Relaxed structures: Pm-3m NiAl(110) on F-43m GaSb(110)

9 cells of NiAl(110) on 4 of GaSb(110), with [2-21] along [1-10]; the film is strained by +0.8% and +0.8% in the plane and −0.2% along its normal. The learned potential PET-MAD placed the film on the substrate, for up to three pairs of terminations. DFT then relaxed up to 6 Å on each side of the interface, with the rest of the substrate held and the rest of the film rigid, and the same atoms of each slab alone.

The strained slab of Pm-3m NiAl(110) alone (54 Al and 54 Ni atoms), relaxed in r2SCAN+rVV10:
108
Lattice="8.6404 0 0 0 12.2194 0 0 0 24" pbc="T T F"
Al 3.245 1.105 6.887
Al 8.045 2.463 6.888
Al 4.205 3.821 6.888
Al 0.365 5.178 6.888
Al 5.165 6.536 6.888
Al 1.325 7.894 6.888
Al 6.125 9.252 6.888
Al 2.285 10.609 6.888
Al 7.085 11.967 6.887
Ni 0.845 0.426 7.071
Ni 5.645 1.784 7.071
Ni 1.805 3.142 7.071
Ni 6.605 4.5 7.071
Ni 2.765 5.857 7.071
Ni 7.565 7.215 7.071
Ni 3.725 8.573 7.071
Ni 8.525 9.93 7.071
Ni 4.685 11.288 7.071
Al 5.165 0.426 8.975
Ni 7.565 1.105 8.989
Al 1.325 1.784 8.975
Ni 3.725 2.463 8.989
Al 6.125 3.142 8.975
Ni 8.525 3.82 8.989
Al 2.285 4.499 8.975
Ni 4.685 5.178 8.989
Al 7.085 5.857 8.975
Ni 0.845 6.536 8.989
Al 3.245 7.215 8.975
Ni 5.645 7.894 8.989
Al 8.045 8.573 8.975
Ni 1.805 9.252 8.989
Al 4.205 9.93 8.975
Ni 6.605 10.609 8.989
Al 0.365 11.288 8.975
Ni 2.765 11.967 8.989
Ni 0.845 0.426 10.984
Al 3.245 1.105 10.995
Ni 5.645 1.784 10.983
Al 8.045 2.463 10.995
Ni 1.805 3.142 10.983
Al 4.205 3.82 10.995
Ni 6.605 4.499 10.983
Al 0.365 5.178 10.995
Ni 2.765 5.857 10.983
Al 5.165 6.536 10.995
Ni 7.565 7.215 10.983
Al 1.325 7.893 10.995
Ni 3.725 8.572 10.983
Al 6.125 9.251 10.995
Ni 8.526 9.93 10.983
Al 2.285 10.609 10.995
Ni 4.685 11.288 10.983
Al 7.085 11.967 10.995
Al 5.165 0.426 12.999
Ni 7.565 1.105 13.008
Al 1.325 1.784 12.999
Ni 3.725 2.462 13.008
Al 6.125 3.142 12.999
Ni 8.525 3.82 13.008
Al 2.285 4.499 12.999
Ni 4.685 5.178 13.008
Al 7.085 5.857 12.999
Ni 0.845 6.535 13.008
Al 3.245 7.215 12.999
Ni 5.645 7.893 13.008
Al 8.046 8.572 12.999
Ni 1.805 9.251 13.008
Al 4.205 9.93 12.999
Ni 6.605 10.609 13.008
Al 0.365 11.288 12.999
Ni 2.765 11.966 13.008
Ni 0.845 0.425 14.968
Al 3.245 1.105 15.022
Ni 5.646 1.783 14.968
Al 8.046 2.463 15.022
Ni 1.805 3.141 14.968
Al 4.205 3.821 15.022
Ni 6.606 4.499 14.968
Al 0.365 5.178 15.022
Ni 2.765 5.856 14.968
Al 5.165 6.536 15.022
Ni 7.566 7.214 14.968
Al 1.325 7.894 15.022
Ni 3.725 8.572 14.968
Al 6.126 9.251 15.022
Ni 8.526 9.929 14.968
Al 2.285 10.609 15.022
Ni 4.686 11.287 14.968
Al 7.085 11.967 15.022
Ni 7.566 1.105 16.935
Ni 3.725 2.463 16.935
Ni 8.526 3.821 16.935
Ni 4.686 5.178 16.935
Ni 0.845 6.536 16.935
Ni 5.646 7.894 16.935
Ni 1.805 9.251 16.935
Ni 6.606 10.609 16.935
Ni 2.765 11.967 16.935
Al 5.166 0.428 17.066
Al 1.326 1.785 17.066
Al 6.126 3.143 17.066
Al 2.286 4.501 17.066
Al 7.086 5.859 17.066
Al 3.246 7.216 17.066
Al 8.046 8.574 17.066
Al 4.206 9.932 17.066
Al 0.366 11.289 17.066
